Relaxed structures: F-43m ZnSe(110) on P4/nmm BaHCl(001)

5 cells of ZnSe(110) on 6 of BaHCl(001), with [1-11] along [120]; the film is strained by +3.8% and −2.1% in the plane and −1.1% along its normal. The learned potential PET-MAD placed the film on the substrate, for up to three pairs of terminations. DFT then relaxed up to 6 Å on each side of the interface, with the rest of the substrate held and the rest of the film rigid, and the same atoms of each slab alone.

The interface (36 Ba, 36 Cl, 36 H, 50 Se and 50 Zn atoms), relaxed in r2SCAN+rVV10:
208
Lattice="4.369 8.7381 0 -8.7381 8.7381 0 0 0 53.76" pbc="T T F"
Cl -2.184 4.371 6.902
Cl 2.185 4.371 6.902
Cl -6.553 8.74 6.902
Cl -2.184 8.74 6.902
Cl 2.185 8.74 6.902
Cl -2.184 13.109 6.902
Ba 0.003 2.184 7.94
Ba -4.367 6.553 7.94
Ba 0.003 6.553 7.94
Ba -4.367 10.922 7.94
Ba 0.003 10.922 7.94
Ba -4.367 15.291 7.94
H -0.001 4.366 9.434
H -2.189 6.551 9.434
H 2.18 6.551 9.434
H -4.37 8.735 9.434
H -0.001 8.735 9.434
H 4.368 8.735 9.434
H -6.558 10.921 9.434
H -2.189 10.921 9.434
H 2.18 10.921 9.434
H -4.37 13.104 9.434
H -0.001 13.104 9.434
H -2.189 15.29 9.434
Ba -2.188 4.371 10.922
Ba 2.181 4.371 10.922
Ba -6.557 8.74 10.922
Ba -2.188 8.74 10.922
Ba 2.181 8.74 10.922
Ba -2.188 13.109 10.922
Cl 0 2.184 11.914
Cl -4.369 6.554 11.914
Cl 0 6.554 11.914
Cl -4.369 10.923 11.914
Cl 0 10.923 11.914
Cl -4.369 15.292 11.914
Cl -2.184 4.369 14.117
Cl 2.185 4.369 14.117
Cl -6.554 8.738 14.117
Cl -2.185 8.738 14.117
Cl 2.184 8.738 14.117
Cl -2.185 13.107 14.117
Ba 0 2.184 15.112
Ba -4.369 6.554 15.112
Ba 0 6.554 15.112
Ba -4.369 10.923 15.112
Ba 0 10.923 15.112
Ba -4.369 15.292 15.112
H 0 0 16.609
H -2.185 2.185 16.609
H -4.369 4.369 16.609
H 0 4.369 16.609
H -6.554 6.554 16.609
H -2.185 6.554 16.609
H 2.184 6.554 16.609
H -4.369 8.738 16.609
H 0 8.738 16.609
H -6.554 10.923 16.609
H -2.184 10.923 16.609
H -4.369 13.107 16.609
Ba -2.184 4.369 18.106
Ba 2.185 4.369 18.106
Ba -6.554 8.738 18.106
Ba -2.185 8.738 18.106
Ba 2.184 8.738 18.106
Ba -2.185 13.107 18.106
Cl 0 2.184 19.102
Cl -4.369 6.554 19.102
Cl 0 6.554 19.102
Cl -4.369 10.923 19.102
Cl 0 10.923 19.102
Cl -4.369 15.292 19.102
Cl -2.184 4.369 21.304
Cl 2.185 4.369 21.304
Cl -6.554 8.738 21.304
Cl -2.185 8.738 21.304
Cl 2.184 8.738 21.304
Cl -2.185 13.107 21.304
Ba 0.019 10.93 22.243
Ba -0.027 2.175 22.272
Ba -4.399 6.537 22.294
Ba -4.355 10.923 22.314
Ba -4.357 15.295 22.271
Ba 0.008 6.56 22.352
H -0.036 4.311 23.727
H -2.249 6.535 23.736
H 2.255 6.569 23.75
H -4.389 8.721 23.719
H -6.593 10.909 23.731
H -4.332 13.124 23.747
H 4.358 8.745 23.8
H 0.044 8.845 23.805
H -2.08 10.936 23.803
H -2.213 15.287 23.788
H 2.137 10.915 23.855
H -0.011 13.047 23.851
Ba -2.196 8.715 25.168
Ba -6.577 8.768 25.249
Ba -6.551 13.08 25.163
Ba -2.206 4.383 25.291
Ba 2.249 8.718 25.328
Ba -2.197 13.116 25.314
Cl 0.001 6.53 25.779
Cl -4.336 10.89 25.952
Cl -4.448 6.683 26.166
Cl -0.02 2.307 26.312
Cl -4.364 15.176 26.271
Cl 0.112 10.73 26.756
Se -3.261 4.855 28.885
Se 3.576 8.464 28.943
Se -6.029 10.146 28.896
Se -2.498 11.967 28.892
Se 0.161 6.668 29.025
Zn -0.126 11.527 29.075
Zn -3.731 10.026 29.468
Zn -1.018 4.7 29.581
Zn 2.443 6.499 29.596
Zn -7.255 8.226 29.551
Zn -3.931 6.109 30.85
Zn -6.584 11.346 30.94
Zn -3.047 13.107 30.938
Se -6.351 6.57 31.004
Zn -0.458 7.91 30.991
Se -2.884 8.338 30.965
Zn 2.96 9.644 30.956
Se 0.575 10.117 30.957
Se -5.469 13.535 31.037
Se -0.236 3.049 31.087
Se -3.331 4.868 32.933
Zn -0.929 4.413 33.012
Zn 2.585 6.139 32.993
Se 0.177 6.597 32.985
Zn -7.024 7.886 32.985
Se 3.667 8.338 32.954
Zn -3.525 9.623 32.971
Se -5.933 10.08 32.963
Zn -0.032 11.396 32.958
Se -2.445 11.828 32.963
Se -0.257 3.087 34.94
Zn -3.965 6.136 34.94
Se -6.373 6.582 34.94
Zn -0.469 7.883 34.94
Se -2.878 8.33 34.94
Zn 3.026 9.631 34.94
Se 0.617 10.078 34.94
Zn -6.586 11.378 34.94
Zn -3.091 13.126 34.94
Se -5.499 13.573 34.94
Zn -0.906 4.388 36.914
Se -3.315 4.835 36.914
Zn 2.589 6.136 36.914
Se 0.18 6.582 36.914
Zn -7.023 7.883 36.914
Se 3.676 8.33 36.914
Zn -3.528 9.631 36.914
Se -5.936 10.077 36.914
Zn -0.033 11.378 36.914
Se -2.441 11.825 36.914
Se -0.257 3.087 38.887
Zn -3.965 6.136 38.887
Se -6.373 6.582 38.887
Zn -0.469 7.883 38.887
Se -2.878 8.33 38.887
Zn 3.026 9.631 38.887
Se 0.617 10.078 38.887
Zn -6.586 11.378 38.887
Zn -3.091 13.126 38.887
Se -5.499 13.573 38.887
Zn -0.906 4.388 40.861
Se -3.315 4.835 40.861
Zn 2.589 6.136 40.861
Se 0.18 6.582 40.861
Zn -7.023 7.883 40.861
Se 3.676 8.33 40.861
Zn -3.528 9.631 40.861
Se -5.936 10.077 40.861
Zn -0.033 11.378 40.861
Se -2.441 11.825 40.861
Se -0.266 3.102 42.849
Zn -3.97 6.146 42.806
Se -6.383 6.597 42.849
Zn -0.475 7.894 42.806
Se -2.887 8.345 42.849
Zn 3.02 9.641 42.806
Se 0.608 10.092 42.849
Zn -6.592 11.389 42.806
Zn -3.097 13.136 42.806
Se -5.509 13.588 42.849
Se -3.317 4.83 44.787
Se 0.178 6.577 44.787
Se 3.673 8.325 44.787
Se -5.938 10.073 44.787
Se -2.443 11.82 44.787
Zn -0.905 4.379 44.885
Zn 2.591 6.127 44.885
Zn -7.021 7.874 44.885
Zn -3.526 9.622 44.885
Zn -0.031 11.37 44.885
Zn -4.158 6.506 46.269
Zn -0.663 8.253 46.269
Zn 2.832 10.001 46.269
Zn -6.779 11.749 46.269
Zn -3.284 13.496 46.269
Se -0.31 3.181 46.914
Se -6.427 6.676 46.914
Se -2.932 8.424 46.914
Se 0.563 10.172 46.914
Se -5.553 13.667 46.914

The strained slab of F-43m ZnSe(110) alone (50 Se and 50 Zn atoms), relaxed in r2SCAN+rVV10:
100
Lattice="4.369 8.7381 0 -8.7381 8.7381 0 0 0 32" pbc="T T F"
Se -3.368 4.925 6.989
Se 0.127 6.675 6.985
Se 3.622 8.421 6.989
Se -5.99 10.168 6.987
Se -2.496 11.916 6.989
Zn -1.1 4.757 7.633
Zn 2.396 6.504 7.632
Zn -7.216 8.252 7.632
Zn -3.721 9.999 7.632
Zn -0.228 11.747 7.633
Zn -3.962 6.124 9.017
Zn -0.465 7.871 9.016
Zn 3.028 9.619 9.017
Zn -6.583 11.367 9.016
Zn -3.088 13.115 9.017
Se -0.257 3.078 9.115
Se -6.374 6.575 9.115
Se -2.877 8.321 9.114
Se 0.616 10.07 9.115
Se -5.5 13.565 9.114
Zn -0.911 4.395 11.095
Se -3.323 4.846 11.052
Zn 2.584 6.143 11.095
Se 0.172 6.594 11.052
Zn -7.028 7.891 11.095
Se 3.667 8.341 11.052
Zn -3.532 9.638 11.094
Se -5.945 10.089 11.052
Zn -0.037 11.386 11.095
Se -2.449 11.837 11.052
Se -0.254 3.081 13.04
Zn -3.962 6.13 13.04
Se -6.371 6.577 13.04
Zn -0.467 7.877 13.04
Se -2.875 8.324 13.04
Zn 3.028 9.625 13.04
Se 0.62 10.072 13.04
Zn -6.583 11.373 13.04
Zn -3.088 13.12 13.04
Se -5.497 13.567 13.04
Zn -0.904 4.382 15.014
Se -3.312 4.829 15.014
Zn 2.592 6.13 15.014
Se 0.183 6.576 15.014
Zn -7.02 7.877 15.014
Se 3.678 8.324 15.014
Zn -3.525 9.625 15.014
Se -5.934 10.072 15.014
Zn -0.03 11.373 15.014
Se -2.438 11.819 15.014
Se -0.254 3.081 16.988
Zn -3.962 6.13 16.988
Se -6.371 6.577 16.988
Zn -0.467 7.877 16.988
Se -2.875 8.324 16.988
Zn 3.028 9.625 16.988
Se 0.62 10.072 16.988
Zn -6.583 11.373 16.988
Zn -3.088 13.12 16.988
Se -5.497 13.567 16.988
Zn -0.904 4.382 18.962
Se -3.312 4.829 18.962
Zn 2.592 6.13 18.962
Se 0.183 6.576 18.962
Zn -7.02 7.877 18.962
Se 3.678 8.324 18.962
Zn -3.525 9.625 18.962
Se -5.934 10.072 18.962
Zn -0.03 11.373 18.962
Se -2.438 11.819 18.962
Se -0.263 3.096 20.95
Zn -3.968 6.14 20.907
Se -6.38 6.591 20.95
Zn -0.473 7.888 20.907
Se -2.885 8.339 20.95
Zn 3.023 9.636 20.907
Se 0.611 10.087 20.95
Zn -6.589 11.383 20.907
Zn -3.094 13.131 20.907
Se -5.506 13.582 20.95
Se -3.314 4.824 22.888
Se 0.181 6.572 22.888
Se 3.676 8.319 22.888
Se -5.936 10.067 22.888
Se -2.441 11.814 22.888
Zn -0.902 4.373 22.986
Zn 2.593 6.121 22.986
Zn -7.019 7.868 22.986
Zn -3.523 9.616 22.986
Zn -0.028 11.364 22.986
Zn -4.156 6.5 24.37
Zn -0.66 8.248 24.37
Zn 2.835 9.995 24.37
Zn -6.777 11.743 24.37
Zn -3.282 13.49 24.37
Se -0.308 3.175 25.015
Se -6.424 6.671 25.015
Se -2.929 8.418 25.015
Se 0.566 10.166 25.015
Se -5.551 13.661 25.015
